Relaxed crystal structures

K2ZnB2O5 (C2/c), relaxed in r2SCAN:
{"group": "C2/c", "cell": {"a": 11.825, "b": 8.063, "c": 7.123, "beta": 124.86}, "sites": [["K", "8f", 0.17, 0.5622, 0.0641], ["Zn", "4e", 0, 0.1119, 0.25], ["B", "8f", 0.0711, 0.809, 0.4629], ["O", "4e", 0, 0.7226, 0.25], ["O", "8f", 0.1313, 0.9574, 0.4841], ["O", "8f", 0.0787, 0.7318, 0.6408]]}

Na2ZnB2O5 (C2/c), relaxed in r2SCAN:
{"group": "C2/c", "cell": {"a": 11.157, "b": 7.784, "c": 6.946, "beta": 130.76}, "sites": [["Na", "8f", 0.1638, 0.5466, 0.0265], ["Zn", "4e", 0, 0.1105, 0.25], ["B", "8f", 0.0792, 0.7943, 0.4816], ["O", "4e", 0, 0.7046, 0.25], ["O", "8f", 0.1487, 0.9484, 0.5197], ["O", "8f", 0.0842, 0.7144, 0.6612]]}

Na2ZnB2O5 (P-1), relaxed in r2SCAN:
{"group": "P-1", "cell": {"a": 6.15, "b": 6.755, "c": 6.963, "alpha": 116.92, "beta": 106.69, "gamma": 94.54}, "sites": [["Na", "2i", 0.1641, 0.1377, 0.4398], ["Na", "2i", 0.2253, 0.5882, 0.9572], ["Zn", "2i", 0.3825, 0.2934, 0.1649], ["B", "2i", 0.2289, 0.6113, 0.4624], ["B", "2i", 0.4091, 0.0223, 0.749], ["O", "2i", 0.1678, 0.4858, 0.2298], ["O", "2i", 0.2202, 0.8461, 0.5558], ["O", "2i", 0.2971, 0.529, 0.6093], ["O", "2i", 0.36, 0.2295, 0.8535], ["O", "2i", 0.3737, 0.0152, 0.1889]]}

NaLiZnB2O5 (P-1), relaxed in r2SCAN:
{"group": "P-1", "cell": {"a": 5.83, "b": 7.4, "c": 6.177, "alpha": 116.45, "beta": 103.04, "gamma": 96.99}, "sites": [["Li", "2i", 0.2122, 0.2313, 0.5332], ["Na", "2i", 0.1987, 0.7108, 1.0684], ["Zn", "2i", 0.3902, 0.2883, 0.1419], ["B", "2i", 0.2078, 0.587, 0.4569], ["B", "2i", 0.3906, -0.0394, 0.6902], ["O", "2i", 0.1759, 0.4661, 0.2064], ["O", "2i", 0.18, 0.7951, 0.5341], ["O", "2i", 0.2758, 0.5303, 0.6383], ["O", "2i", 0.3639, 0.1591, 0.7835], ["O", "2i", 0.3858, 0.0805, 0.2604]]}

KNaZnB2O5 (P-1), relaxed in r2SCAN:
{"group": "P-1", "cell": {"a": 6.416, "b": 7.168, "c": 7.236, "alpha": 123.99, "beta": 112.1, "gamma": 68.77}, "sites": [["K", "2i", 0.5764, 0.7713, 0.1176], ["Na", "2i", 0.2793, 0.3647, 0.4266], ["Zn", "2i", 0.8923, 0.1374, 0.2825], ["B", "2i", 0.2392, 0.827, 0.3792], ["B", "2i", 0.0627, 0.7137, -0.0345], ["O", "2i", 0.2062, 0.6645, 0.1432], ["O", "2i", 0.1988, 0.053, 0.4441], ["O", "2i", 0.8527, 0.8543, 0.987], ["O", "2i", 0.3245, 0.7436, 0.5285], ["O", "2i", 0.1474, 0.6139, 0.7761]]}
